Relaxed structures from a DFT study of As on O's site at the I2 stacking fault on (0001) in ZnO (P63mc)

They can include metastable forms and reference structures, such as a clean host or a free molecule. Learned potentials proposed many of the starting structures, and made any amorphous part.

A guest at one site (AsO119Zn120, charge -1), relaxed in r2SCAN:
240
Lattice="9.7068 -5.6042 0 0 11.2085 0 -1.6178 -0.934 26.0828" pbc="T T T"
Zn 4.853 -2.8 0.007
Zn 8.089 -2.802 0.001
Zn 0.002 5.603 0.007
Zn 9.705 5.603 0.008
Zn 1.618 8.406 0.001
O 4.853 -2.802 1.982
O 8.09 -2.802 1.978
O 0 0 1.983
O 3.236 0.003 1.965
O 6.472 0.003 1.963
O 1.621 2.8 1.965
O 4.854 2.802 1.951
O 8.086 2.8 1.962
O 0 5.604 1.982
O 3.239 5.603 1.963
O 6.468 5.602 1.962
O 1.618 8.407 1.978
Zn 6.472 -3.741 2.589
Zn 1.622 -0.933 2.592
Zn 4.854 -0.93 2.586
Zn 8.085 -0.933 2.592
Zn 0.003 1.871 2.592
Zn 3.24 1.87 2.586
Zn 6.468 1.87 2.585
Zn 1.622 4.669 2.586
Zn 4.854 4.667 2.585
Zn 8.084 4.667 2.585
Zn -0.004 7.475 2.589
Zn 3.235 7.468 2.592
O 6.472 -3.738 4.562
O 1.618 -0.934 4.567
O 4.856 -0.933 4.562
O 8.09 -0.934 4.566
O 0 1.868 4.567
O 3.238 1.869 4.561
O 6.472 1.868 4.56
O 1.62 4.671 4.562
O 4.854 4.67 4.56
O 8.086 4.668 4.561
O -0.001 7.473 4.562
O 3.236 7.473 4.566
Zn 4.856 -2.803 5.188
Zn 8.087 -2.803 5.191
Zn -0.003 -0.002 5.188
Zn 3.237 -0.001 5.186
Zn 6.473 0 5.19
Zn 1.618 2.803 5.186
Zn 4.856 2.803 5.187
Zn 8.09 2.801 5.19
Zn 0.001 5.607 5.188
Zn 3.237 5.605 5.19
Zn 6.471 5.605 5.19
Zn 1.616 8.404 5.191
O 4.859 -2.806 7.158
O 8.083 -2.804 7.16
O -0.006 -0.004 7.16
O 3.236 -0.004 7.158
O 6.477 -0.003 7.161
O 1.615 2.804 7.158
O 4.858 2.804 7.158
O 8.094 2.8 7.16
O 0 5.61 7.158
O 3.236 5.61 7.161
O 6.472 5.61 7.16
O 1.613 8.402 7.16
Zn 6.471 -3.736 7.813
Zn 1.614 -0.938 7.785
Zn 4.857 -0.939 7.786
Zn 8.097 -0.938 7.794
Zn -0.005 1.867 7.785
Zn 3.236 1.868 7.776
Zn 6.477 1.867 7.787
Zn 1.616 4.676 7.786
Zn 4.856 4.675 7.787
Zn 8.081 4.666 7.795
Zn 0 7.472 7.813
Zn 3.236 7.481 7.794
O 3.236 1.868 9.742
O 6.471 -3.736 9.783
O 1.608 -0.937 9.751
O 4.864 -0.938 9.752
O 8.114 -0.948 9.759
O -0.007 1.861 9.751
O 6.479 1.861 9.753
O 1.62 4.68 9.752
O 4.852 4.68 9.753
O 8.065 4.656 9.76
O 0 7.472 9.783
O 3.236 7.5 9.759
Zn 4.856 -2.794 10.428
Zn 8.095 -2.808 10.427
Zn -0.02 -0.012 10.374
Zn 3.236 -0.007 10.364
Zn 6.493 -0.012 10.374
Zn 1.612 2.805 10.364
Zn 4.859 2.805 10.366
Zn 8.084 2.797 10.428
Zn 0.008 5.602 10.428
Zn 3.236 5.629 10.374
Zn 6.464 5.602 10.428
Zn 1.616 8.414 10.427
O -0.043 -0.025 12.335
O 3.236 -0.007 12.33
O 6.515 -0.025 12.335
O 1.612 2.806 12.33
O 4.86 2.805 12.331
O 3.236 5.654 12.335
O 4.855 -2.786 12.398
O 8.103 -2.811 12.397
O 8.076 2.793 12.398
O 0.015 5.597 12.398
O 6.457 5.597 12.398
O 1.617 8.422 12.397
Zn 1.586 0.915 12.909
Zn 4.886 0.915 12.909
Zn 3.236 3.773 12.909
Zn 8.083 -4.682 13.043
Zn 6.485 -1.868 13.043
Zn 8.095 0.922 13.044
Zn 1.625 6.55 13.043
Zn 4.847 6.549 13.043
Zn -0.013 9.341 13.043
Zn 3.236 -1.848 13.053
Zn 0.018 3.726 13.053
Zn 6.454 3.726 13.053
O 1.555 0.898 14.854
O 4.916 0.898 14.854
O 3.236 3.808 14.854
O 8.083 -4.687 15.011
O 6.489 -1.865 15.011
O 3.236 -1.834 15.026
O 8.095 0.917 15.011
O 0.03 3.719 15.026
O 6.442 3.719 15.026
O 1.629 6.551 15.011
O 4.842 6.552 15.011
O -0.017 9.343 15.011
Zn 3.236 1.868 15.333
Zn 6.471 -3.736 15.64
Zn 0 7.472 15.64
Zn 1.602 -0.898 15.664
Zn 4.869 -0.898 15.664
Zn 8.115 -0.95 15.661
Zn 0.024 1.836 15.664
Zn 6.448 1.836 15.664
Zn 1.657 4.665 15.664
Zn 4.814 4.665 15.664
Zn 8.063 4.655 15.661
Zn 3.236 7.503 15.661
O 6.471 -3.736 17.609
O 1.52 -1.041 17.633
O 4.95 -1.039 17.633
O 8.147 -0.968 17.638
O -0.142 1.836 17.633
O 6.612 1.837 17.633
As 3.235 1.867 17.624
O 8.031 4.636 17.638
O 1.575 4.807 17.633
O 4.897 4.808 17.633
O 0 7.471 17.609
O 3.235 7.539 17.638
Zn 3.235 -1.777 18.247
Zn 0.078 3.69 18.247
Zn 6.392 3.691 18.247
Zn 8.001 -4.726 18.28
Zn 6.563 -1.915 18.28
Zn 8.176 0.878 18.28
Zn 1.623 6.641 18.28
Zn 4.848 6.642 18.28
Zn -0.093 9.292 18.28
Zn 1.371 0.791 18.378
Zn 5.1 0.793 18.379
Zn 3.237 4.02 18.379
O 3.235 -1.863 20.247
O 0.004 3.733 20.247
O 6.467 3.733 20.247
O 8.066 -4.68 20.265
O 6.491 -1.882 20.265
O 8.111 0.924 20.265
O 1.615 6.562 20.265
O 4.856 6.562 20.265
O -0.02 9.326 20.265
O 1.536 0.887 20.371
O 4.934 0.887 20.371
O 3.236 3.829 20.371
Zn 3.235 1.868 20.72
Zn 6.471 -3.736 20.902
Zn 1.611 -0.98 20.909
Zn 4.86 -0.98 20.909
Zn 8.098 -0.94 20.878
Zn -0.043 1.885 20.909
Zn 6.514 1.885 20.909
Zn 1.581 4.699 20.909
Zn 4.89 4.699 20.909
Zn 8.08 4.665 20.878
Zn 0 7.472 20.902
Zn 3.235 7.483 20.878
O 3.235 1.868 22.78
O 6.471 -3.736 22.88
O 1.616 -0.955 22.89
O 4.855 -0.955 22.89
O 8.089 -0.934 22.864
O -0.019 1.877 22.89
O 6.49 1.877 22.89
O 1.6 4.682 22.89
O 4.87 4.682 22.89
O 8.089 4.67 22.864
O 0 7.472 22.88
O 3.235 7.473 22.864
Zn 1.632 0.942 23.424
Zn 4.838 0.943 23.423
Zn 3.235 3.718 23.423
Zn 8.084 -4.678 23.493
Zn 3.235 -1.874 23.499
Zn 6.48 -1.868 23.493
Zn 8.094 0.926 23.493
Zn -0.006 3.739 23.499
Zn 6.477 3.739 23.499
Zn 1.622 6.546 23.493
Zn 4.849 6.546 23.493
Zn -0.009 9.34 23.493
O 1.621 0.936 25.426
O 4.85 0.936 25.424
O 3.235 3.732 25.424
O 8.087 -4.674 25.472
O 3.235 -1.869 25.476
O 6.475 -1.868 25.472
O 8.092 0.93 25.472
O -0.001 3.737 25.476
O 6.473 3.737 25.476
O 1.62 6.542 25.472
O 4.851 6.542 25.472
O -0.004 9.34 25.472
Zn 3.236 1.868 26.05
Zn 1.616 -0.922 26.065
Zn 4.855 -0.922 26.064
Zn 0.009 1.861 26.065
Zn 6.461 1.861 26.063
Zn 1.629 4.665 26.064
Zn 4.842 4.665 26.063

A guest at one site (AsO119Zn120, charge -1), relaxed in r2SCAN:
240
Lattice="9.7068 -5.6042 0 0 11.2085 0 -1.6178 -0.934 26.0828" pbc="T T T"
Zn 4.874 -2.813 0.002
Zn 8.125 -2.809 0.011
Zn 3.212 -0.027 0.011
Zn 1.583 2.795 0.011
Zn 4.834 2.791 0.002
Zn 8.078 2.838 0.011
Zn 0.001 5.628 0.002
Zn 6.496 5.577 0.011
Zn 1.63 8.442 0.011
O 4.911 -2.834 1.98
O 8.046 -2.666 1.979
As 0 0 1.962
O 3.377 -0.029 1.979
O 6.472 0 1.955
O 7.993 2.695 1.979
O 4.797 2.77 1.98
O 1.663 2.94 1.979
O 3.236 5.605 1.955
O 6.33 5.575 1.979
O 0 5.67 1.98
O 1.714 8.301 1.979
Zn 6.548 -3.78 2.593
Zn 4.941 -0.99 2.625
Zn 8.095 -0.831 2.624
Zn 3.16 1.825 2.593
Zn 6.38 1.821 2.625
Zn 4.767 4.615 2.625
Zn 1.613 4.774 2.625
Zn 3.327 7.427 2.624
Zn 0 7.561 2.593
Zn 1.863 -1.074 2.723
Zn 0.002 2.151 2.723
Zn 7.845 4.529 2.722
O 6.476 -3.738 4.592
O 4.876 -0.944 4.61
O 8.087 -0.909 4.609
O 3.233 1.867 4.592
O 6.452 1.854 4.61
O 1.621 4.695 4.61
O 4.832 4.661 4.61
O 0 7.477 4.592
O 3.256 7.459 4.61
O 1.699 -0.98 4.715
O 0.001 1.962 4.715
O 8.009 4.624 4.715
Zn 0 0 5.065
Zn 4.863 -2.807 5.224
Zn 6.472 0.001 5.246
Zn 4.846 2.798 5.224
Zn 0 5.615 5.224
Zn 3.236 5.605 5.246
Zn 8.053 -2.773 5.253
Zn 3.279 0.018 5.253
Zn 1.655 2.831 5.253
Zn 8.083 2.757 5.253
Zn 6.429 5.622 5.253
Zn 1.625 8.362 5.253
O 0 0 7.125
O 4.854 -2.802 7.209
O 8.072 -2.79 7.234
O 3.255 0.009 7.234
O 6.472 0.001 7.224
O 1.635 2.815 7.234
O 4.854 2.802 7.209
O 8.087 2.782 7.234
O 0 5.605 7.209
O 3.236 5.605 7.224
O 6.453 5.613 7.234
O 1.62 8.386 7.234
Zn 6.466 -3.733 7.843
Zn 1.603 -0.925 7.767
Zn 4.859 -0.941 7.838
Zn 8.094 -0.926 7.838
Zn 0 1.851 7.767
Zn 3.242 1.872 7.843
Zn 6.463 1.868 7.838
Zn 1.614 4.679 7.838
Zn 4.849 4.663 7.838
Zn 8.104 4.679 7.768
Zn 0 7.467 7.843
Zn 3.245 7.473 7.838
O 6.471 -3.736 9.82
O 1.615 -0.932 9.768
O 4.857 -0.938 9.816
O 8.092 -0.93 9.816
O 0.001 1.865 9.768
O 3.238 1.869 9.819
O 6.467 1.868 9.817
O 1.616 4.675 9.816
O 4.851 4.667 9.817
O 8.092 4.672 9.769
O 0 7.472 9.82
O 3.241 7.473 9.816
Zn 4.857 -2.804 10.437
Zn 8.101 -2.807 10.41
Zn 0 0 10.394
Zn 3.227 -0.007 10.409
Zn 6.472 0 10.431
Zn 1.607 2.798 10.409
Zn 4.852 2.801 10.437
Zn 8.088 2.815 10.412
Zn 0 5.608 10.437
Zn 3.236 5.605 10.431
Zn 6.481 5.597 10.412
Zn 1.62 8.419 10.41
O 4.856 -2.804 12.416
O 8.094 -2.804 12.397
O 0 0 12.383
O 3.233 -0.003 12.396
O 6.472 0 12.412
O 1.614 2.801 12.396
O 4.852 2.801 12.417
O 8.088 2.807 12.399
O 0 5.608 12.416
O 3.236 5.605 12.412
O 6.475 5.601 12.399
O 1.619 8.412 12.397
Zn 8.093 -4.672 13.019
Zn 3.236 -1.867 13.026
Zn 6.479 -1.871 13.026
Zn 1.615 0.932 13.017
Zn 4.849 0.929 13.026
Zn 8.088 0.942 13.029
Zn 0.001 3.736 13.026
Zn 3.229 3.735 13.026
Zn 6.471 3.736 13.031
Zn 1.619 6.546 13.026
Zn 4.86 6.533 13.029
Zn 0 9.344 13.019
O 8.091 -4.671 15.001
O 3.236 -1.867 15.004
O 6.474 -1.87 15.005
O 1.616 0.933 14.998
O 4.852 0.932 15.005
O 8.089 0.938 15.009
O 0.001 3.736 15.004
O 3.233 3.737 15.005
O 6.472 3.736 15.011
O 1.618 6.541 15.005
O 4.857 6.536 15.009
O 0 9.343 15.001
Zn 6.475 -3.736 15.632
Zn 1.619 -0.934 15.63
Zn 4.856 -0.936 15.631
Zn 8.091 -0.933 15.628
Zn 0.001 1.869 15.63
Zn 3.234 1.867 15.626
Zn 6.467 1.867 15.634
Zn 1.617 4.673 15.631
Zn 4.851 4.668 15.634
Zn 8.09 4.671 15.634
Zn 0.002 7.476 15.632
Zn 3.237 7.473 15.628
O 6.472 -3.733 17.604
O 1.621 -0.935 17.602
O 4.854 -0.935 17.6
O 8.09 -0.936 17.596
O 0.001 1.871 17.602
O 3.237 1.869 17.595
O 6.468 1.866 17.605
O 1.618 4.671 17.6
O 4.85 4.668 17.605
O 8.09 4.671 17.607
O 0.003 7.472 17.604
O 3.234 7.474 17.596
Zn 8.09 -4.666 18.234
Zn 3.24 -1.871 18.237
Zn 6.472 -1.863 18.238
Zn 1.622 0.936 18.226
Zn 4.848 0.931 18.238
Zn 8.09 0.93 18.226
Zn 0 3.742 18.237
Zn 3.23 3.733 18.238
Zn 6.468 3.735 18.234
Zn 1.623 6.537 18.238
Zn 4.85 6.541 18.226
Zn 0.004 9.339 18.234
O 8.09 -4.661 20.204
O 3.247 -1.875 20.203
O 6.473 -1.855 20.203
O 1.626 0.939 20.189
O 4.841 0.928 20.203
O 8.09 0.926 20.19
O 0 3.75 20.203
O 3.225 3.729 20.203
O 6.464 3.732 20.204
O 1.63 6.533 20.203
O 4.846 6.543 20.19
O 0.008 9.337 20.204
Zn 6.458 -3.726 20.822
Zn 1.634 -0.926 20.822
Zn 0.015 1.879 20.822
Zn 6.47 1.851 20.822
Zn 4.838 4.678 20.822
Zn 8.089 4.671 20.815
Zn 0.002 7.455 20.822
Zn 4.854 -0.934 20.863
Zn 8.09 -0.932 20.863
Zn 3.234 1.867 20.864
Zn 1.618 4.671 20.863
Zn 3.238 7.472 20.863
O 6.441 -3.719 22.781
O 1.648 -0.915 22.782
O 4.854 -0.934 22.827
O 8.089 -0.934 22.828
O 6.472 1.833 22.781
O 0.031 1.885 22.782
O 3.237 1.869 22.828
O 1.618 4.671 22.827
O 4.824 4.689 22.781
O 8.089 4.671 22.784
O 0 7.438 22.781
O 3.235 7.473 22.828
Zn 8.089 -4.631 23.348
Zn 6.438 3.717 23.348
Zn 0.034 9.322 23.348
Zn 3.235 -1.867 23.476
Zn 6.472 -1.869 23.476
Zn 1.615 0.933 23.482
Zn 4.855 0.935 23.476
Zn 8.089 0.938 23.481
Zn 0 3.736 23.476
Zn 3.237 3.737 23.476
Zn 1.617 6.539 23.476
Zn 4.857 6.537 23.481
O 8.09 -4.593 25.288
O 6.406 3.699 25.288
O 0.066 9.303 25.288
O 3.241 -1.879 25.439
O 6.479 -1.858 25.439
O 1.594 0.92 25.45
O 4.842 0.936 25.439
O 8.09 0.963 25.449
O -0.007 3.746 25.439
O 3.232 3.726 25.439
O 1.63 6.541 25.439
O 4.879 6.525 25.449
Zn 8.089 4.671 25.752
Zn 4.854 -0.933 26.07
Zn 1.618 4.671 26.07

A guest at one site (AsO119Zn120, charge -1), relaxed in r2SCAN:
240
Lattice="9.7068 -5.6042 0 0 11.2085 0 -1.6178 -0.934 26.0828" pbc="T T T"
Zn 8.002 -2.746 0.019
Zn 9.615 0.047 0.018
Zn 8.176 2.858 0.018
Zn 6.563 5.652 0.019
Zn 1.623 8.304 0.019
Zn 4.848 8.304 0.018
Zn 3.234 -0.281 0.116
Zn 1.373 2.942 0.116
Zn 5.097 2.944 0.116
O 4.855 -2.826 2.003
O 8.067 -2.792 2.003
O 0.004 0.002 1.986
O 6.467 0.002 1.986
O 8.111 2.812 2.003
O -0.02 5.618 2.003
O 3.235 5.6 1.986
O 6.491 5.619 2.004
O 1.615 8.382 2.003
O 3.235 -0.092 2.108
O 1.537 2.848 2.108
O 4.933 2.849 2.108
Zn 3.236 1.868 2.46
Zn 6.471 -3.736 2.64
Zn 1.582 -0.962 2.647
Zn 4.889 -0.962 2.647
Zn 8.08 -0.929 2.618
Zn -0.043 1.851 2.647
Zn 6.514 1.851 2.647
Zn 1.611 4.715 2.647
Zn 4.86 4.716 2.647
Zn 8.098 4.675 2.618
Zn 0 7.472 2.64
Zn 3.235 7.462 2.618
O 3.235 1.868 4.519
O 6.471 -3.736 4.618
O 1.601 -0.946 4.628
O 4.87 -0.946 4.628
O 8.089 -0.934 4.603
O -0.019 1.859 4.628
O 6.49 1.859 4.628
O 1.616 4.691 4.628
O 4.855 4.691 4.628
O 8.089 4.67 4.603
O 0 7.472 4.618
O 3.235 7.472 4.603
Zn 4.849 -2.81 5.231
Zn 8.084 -2.795 5.232
Zn -0.005 -0.003 5.237
Zn 3.235 0.017 5.162
Zn 6.476 -0.003 5.237
Zn 1.633 2.794 5.162
Zn 4.838 2.794 5.161
Zn 8.094 2.81 5.231
Zn -0.009 5.605 5.231
Zn 3.235 5.611 5.237
Zn 6.48 5.605 5.231
Zn 1.622 8.399 5.232
O 4.852 -2.806 7.21
O 8.087 -2.799 7.21
O -0.001 -0.001 7.214
O 3.235 0.003 7.163
O 6.472 -0.001 7.214
O 1.621 2.8 7.162
O 4.85 2.8 7.162
O 8.092 2.806 7.21
O -0.004 5.605 7.21
O 3.235 5.606 7.214
O 6.476 5.605 7.21
O 1.619 8.403 7.21
Zn 6.471 -3.736 7.823
Zn 1.629 -0.929 7.803
Zn 4.842 -0.929 7.803
Zn 8.087 -0.933 7.828
Zn 0.01 1.875 7.803
Zn 3.235 1.868 7.788
Zn 6.462 1.875 7.801
Zn 1.616 4.658 7.803
Zn 4.855 4.658 7.801
Zn 8.091 4.671 7.829
Zn 0 7.472 7.823
Zn 3.235 7.47 7.828
O 6.471 -3.736 9.799
O 1.621 -0.931 9.785
O 4.849 -0.932 9.784
O 8.089 -0.934 9.802
O 0.004 1.869 9.785
O 3.235 1.868 9.771
O 6.468 1.87 9.783
O 1.618 4.666 9.784
O 4.854 4.667 9.783
O 8.09 4.671 9.803
O 0 7.472 9.799
O 3.235 7.473 9.802
Zn 4.853 -2.797 10.413
Zn 8.093 -2.805 10.413
Zn 0.004 0.002 10.411
Zn 3.235 0.005 10.41
Zn 6.467 0.003 10.406
Zn 1.622 2.8 10.41
Zn 4.849 2.8 10.405
Zn 8.086 2.799 10.413
Zn 0.004 5.602 10.413
Zn 3.236 5.599 10.406
Zn 6.467 5.603 10.413
Zn 1.617 8.412 10.413
O 4.853 -2.799 12.392
O 8.092 -2.805 12.392
O 0.001 0 12.393
O 3.235 0.002 12.39
O 6.47 0.001 12.387
O 1.62 2.801 12.39
O 4.85 2.8 12.384
O 8.087 2.8 12.392
O 0.002 5.603 12.392
O 3.236 5.603 12.387
O 6.469 5.604 12.392
O 1.617 8.411 12.392
Zn 8.087 -4.672 13.02
Zn 3.235 -1.866 13.02
Zn 6.475 -1.868 13.014
Zn 1.617 0.934 13.023
Zn 4.855 0.935 13.019
Zn 8.09 0.931 13.018
Zn 0.001 3.735 13.02
Zn 3.237 3.737 13.019
Zn 6.468 3.734 13.014
Zn 1.62 6.541 13.014
Zn 4.851 6.54 13.018
Zn -0.003 9.34 13.02
O 8.085 -4.669 14.996
O 3.236 -1.87 14.996
O 6.474 -1.869 14.988
O 1.618 0.934 15.001
O 4.856 0.936 14.995
O 8.089 0.933 14.992
O -0.002 3.737 14.996
O 3.239 3.738 14.995
O 6.467 3.734 14.988
O 1.618 6.541 14.988
O 4.853 6.539 14.992
O -0.001 9.337 14.997
Zn 6.466 -3.733 15.63
Zn 1.617 -0.938 15.627
Zn 4.858 -0.936 15.618
Zn 8.085 -0.932 15.631
Zn -0.004 1.869 15.627
Zn 3.239 1.87 15.627
Zn 6.477 1.871 15.63
Zn 1.618 4.675 15.618
Zn 4.858 4.673 15.63
Zn 8.083 4.667 15.619
Zn 0 7.466 15.63
Zn 3.235 7.468 15.631
O 6.46 -3.729 17.596
O 1.617 -0.943 17.597
O 4.861 -0.939 17.582
O 8.077 -0.928 17.596
O -0.008 1.872 17.597
O 3.243 1.872 17.596
O 6.482 1.875 17.596
O 1.618 4.679 17.582
O 4.865 4.676 17.596
O 8.081 4.665 17.583
O 0.001 7.459 17.596
O 3.234 7.459 17.597
Zn 8.072 -4.678 18.215
Zn 3.25 -1.878 18.215
Zn 1.618 0.934 18.208
Zn 4.869 0.927 18.215
Zn -0.002 3.753 18.215
Zn 3.237 3.754 18.215
Zn -0.015 9.33 18.215
Zn 6.469 -1.867 18.257
Zn 8.089 0.934 18.257
Zn 6.472 3.737 18.257
Zn 1.618 6.536 18.257
Zn 4.853 6.538 18.257
O 8.059 -4.688 20.174
O 3.266 -1.885 20.174
O 6.472 -1.869 20.221
O 1.618 0.934 20.178
O 4.883 0.916 20.174
O 8.089 0.934 20.221
O 6.47 3.736 20.221
O 0.001 3.771 20.174
O 3.235 3.771 20.174
O 1.618 6.539 20.221
O 4.853 6.538 20.221
O -0.031 9.323 20.174
Zn 1.618 -0.973 20.741
Zn -0.034 1.887 20.741
Zn 3.269 1.887 20.741
Zn 6.472 -3.737 20.87
Zn 4.85 -0.932 20.875
Zn 8.09 -0.935 20.87
Zn 6.47 1.867 20.87
Zn 1.618 4.666 20.875
Zn 4.852 4.67 20.87
Zn 8.092 4.672 20.875
Zn 0 7.473 20.87
Zn 3.235 7.473 20.87
O 1.617 -1.011 22.681
O -0.067 1.906 22.681
O 3.302 1.907 22.681
O 6.466 -3.725 22.833
O 4.829 -0.92 22.843
O 8.077 -0.936 22.833
O 6.476 1.879 22.833
O 1.618 4.642 22.843
O 4.865 4.668 22.833
O 8.113 4.684 22.843
O 0.007 7.463 22.833
O 3.228 7.463 22.833
Zn 1.617 0.934 23.144
Zn 8.113 -4.643 23.487
Zn 3.199 -1.86 23.487
Zn 6.451 -1.856 23.478
Zn 8.089 0.934 23.463
Zn 4.829 0.961 23.488
Zn -0.012 3.701 23.488
Zn 3.247 3.701 23.488
Zn 6.491 3.748 23.479
Zn 1.617 6.515 23.478
Zn 4.853 6.538 23.463
Zn 0.036 9.348 23.487
As 1.618 0.935 25.436
O 8.089 0.934 25.432
O 4.853 6.539 25.432
O 7.947 -4.64 25.455
O 3.279 -2.004 25.456
O 6.414 -1.835 25.456
O 4.994 0.964 25.456
O -0.096 3.842 25.456
O 3.332 3.844 25.456
O 6.527 3.769 25.456
O 1.617 6.473 25.456
O -0.045 9.204 25.455
Zn -1.542 -0.89 26.069
Zn 4.777 -0.89 26.069
Zn 1.618 4.583 26.07
